Relaxed crystal structures

ZrMoC2 (P63/mmc), no spin, relaxed in r2SCAN:
{"group": "P6_3/mmc", "cell": {"a": 3.151, "c": 10.628}, "sites": [["Zr", "2a", 0, 0, 0], ["Mo", "2d", "1/3", "2/3", 0.75], ["C", "4f", "1/3", "2/3", 0.1323]]}

ScWC2 (P63/mmc), relaxed in PBEsol:
{"group": "P6_3/mmc", "cell": {"a": 3.091, "c": 10.493}, "sites": [["Sc", "2a", 0, 0, 0], ["W", "2d", "1/3", "2/3", 0.75], ["C", "4f", "1/3", "2/3", 0.1334]]}

ScZrMo2C4 (P-3m1), relaxed in PBEsol:
{"group": "P-3m1", "cell": {"a": 3.12, "c": 10.455}, "sites": [["Sc", "1a", 0, 0, 0], ["Zr", "1b", 0, 0, 0.5], ["Mo", "2d", "1/3", "2/3", 0.7527], ["C", "2d", "1/3", "2/3", 0.1343], ["C", "2d", "1/3", "2/3", 0.366]]}

Sc3ZrMo4C8 (P-3m1), relaxed in PBEsol:
{"group": "P-3m1", "cell": {"a": 3.113, "c": 20.824}, "sites": [["Zr", "1a", 0, 0, 0], ["Sc", "1b", 0, 0, 0.5], ["Sc", "2c", 0, 0, 0.2516], ["Mo", "2d", "1/3", "2/3", 0.8729], ["Mo", "2d", "1/3", "2/3", 0.3759], ["C", "2d", "1/3", "2/3", 0.0673], ["C", "2d", "1/3", "2/3", 0.1837], ["C", "2d", "1/3", "2/3", 0.6817], ["C", "2d", "1/3", "2/3", 0.5672]]}

Sc2MoReC4 (P-6m2), relaxed in PBEsol:
{"group": "P-6m2", "cell": {"a": 3.044, "c": 10.631}, "sites": [["Sc", "2g", 0, 0, 0.248], ["Mo", "1c", "1/3", "2/3", 0], ["Re", "1f", "2/3", "1/3", 0.5], ["C", "2i", "2/3", "1/3", 0.1178], ["C", "2h", "1/3", "2/3", 0.3852]]}

ScTiMo2C4 (P-3m1), relaxed in PBEsol:
{"group": "P-3m1", "cell": {"a": 3.036, "c": 10.364}, "sites": [["Sc", "1a", 0, 0, 0], ["Ti", "1b", 0, 0, 0.5], ["Mo", "2d", "1/3", "2/3", 0.7444], ["C", "2d", "1/3", "2/3", 0.1372], ["C", "2d", "1/3", "2/3", 0.3799]]}

ScTiMo2C4 (P-3m1), relaxed in r2SCAN:
{"group": "P-3m1", "cell": {"a": 3.056, "c": 10.448}, "sites": [["Sc", "1a", 0, 0, 0], ["Ti", "1b", 0, 0, 0.5], ["Mo", "2d", "1/3", "2/3", 0.7447], ["C", "2d", "1/3", "2/3", 0.1373], ["C", "2d", "1/3", "2/3", 0.3802]]}

ScTiMo2C4 (Pnnm), relaxed in r2SCAN:
{"group": "Pnnm", "cell": {"a": 10.426, "b": 5.301, "c": 3.054}, "sites": [["Sc", "2a", 0, 0, 0], ["Ti", "2d", 0, 0.5, 0.5], ["Mo", "4g", 0.252, 0.6666, 0], ["C", "4g", 0.1254, 0.3432, 0], ["C", "4g", 0.3692, 0.3234, 0]]}

ScTiMo2C4 (R-3m), relaxed in r2SCAN:
{"group": "R-3m", "cell": {"a": 3.083, "c": 30.962}, "sites": [["Sc", "3a", 0, 0, 0], ["Ti", "3b", 0, 0, 0.5], ["Mo", "6c", 0, 0, 0.2475], ["C", "6c", 0, 0, 0.1265], ["C", "6c", 0, 0, 0.3791]]}
